Relaxed structures: Pm-3m TbMg(100) on Cmcm ZrSi(010)

1 cell of TbMg(100) on 1 of ZrSi(010), with [001] along [001]; the film is strained by −0.7% and −1.0% in the plane and +1.1% along its normal. The learned potential PET-MAD placed the film on the substrate, for up to three pairs of terminations. DFT then relaxed up to 6 Å on each side of the interface, with the rest of the substrate held and the rest of the film rigid, and the same atoms of each slab alone.

The interface (4 Mg, 6 Si, 4 Tb and 6 Zr atoms), relaxed in r2SCAN+rVV10:
20
Lattice="3.7506 0 0 0 3.7628 0 0 0 43.2" pbc="T T F"
Si 0.936 3.761 7.056
Zr 2.811 1.88 7.569
Zr 0.937 3.762 9.754
Si 2.812 1.882 10.355
Si 0.938 1.881 11.916
Zr 2.813 0 12.588
Zr 0.938 1.881 14.666
Si 2.813 0 15.338
Si 0.939 0 16.918
Zr 2.815 1.882 17.552
Zr 0.944 0.001 19.634
Si 2.817 1.882 20.32
Tb 0.919 1.888 22.698
Mg 2.797 0.007 24.652
Tb 0.923 1.889 26.54
Mg 2.799 0.007 28.421
Tb 0.923 1.889 30.337
Mg 2.8 0.007 32.24
Tb 0.921 1.888 34.175
Mg 2.798 0.007 36.151

The strained slab of Pm-3m TbMg(100) alone (4 Mg and 4 Tb atoms), relaxed in r2SCAN+rVV10:
8
Lattice="3.7506 0 0 0 3.7628 0 0 0 26.88" pbc="T T F"
Tb 0.927 1.884 6.754
Mg 2.803 0.003 8.579
Tb 0.928 1.884 10.501
Mg 2.803 0.002 12.429
Tb 0.928 1.883 14.345
Mg 2.805 0.001 16.247
Tb 0.926 1.883 18.182
Mg 2.803 0.001 20.159

The interface (4 Mg, 6 Si, 4 Tb and 6 Zr atoms), relaxed in r2SCAN+rVV10:
20
Lattice="3.7506 0 0 0 3.7628 0 0 0 40.96" pbc="T T F"
Si 0.936 3.761 6.528
Zr 2.811 1.88 7.04
Zr 0.937 3.762 9.226
Si 2.812 1.882 9.827
Si 0.938 1.881 11.388
Zr 2.813 0 12.06
Zr 0.938 1.881 14.138
Si 2.813 0 14.81
Si 0.938 0 16.382
Zr 2.813 1.881 17.017
Zr 0.939 3.762 19.097
Si 2.814 1.881 19.783
Mg 2.815 3.762 21.578
Tb 0.941 1.88 23.202
Mg 2.816 3.762 25.038
Tb 0.941 1.88 26.943
Mg 2.816 3.761 28.859
Tb 0.938 1.883 30.779
Mg 2.816 0.001 32.703
Tb 0.939 1.882 34.566

The strained slab of Pm-3m TbMg(100) alone (4 Mg and 4 Tb atoms), relaxed in r2SCAN+rVV10:
8
Lattice="3.7506 0 0 0 3.7628 0 0 0 26.88" pbc="T T F"
Mg 2.817 3.759 6.683
Tb 0.942 1.878 8.718
Mg 2.817 3.759 10.638
Tb 0.942 1.878 12.536
Mg 2.817 3.759 14.452
Tb 0.938 1.881 16.372
Mg 2.817 3.762 18.296
Tb 0.939 1.88 20.159
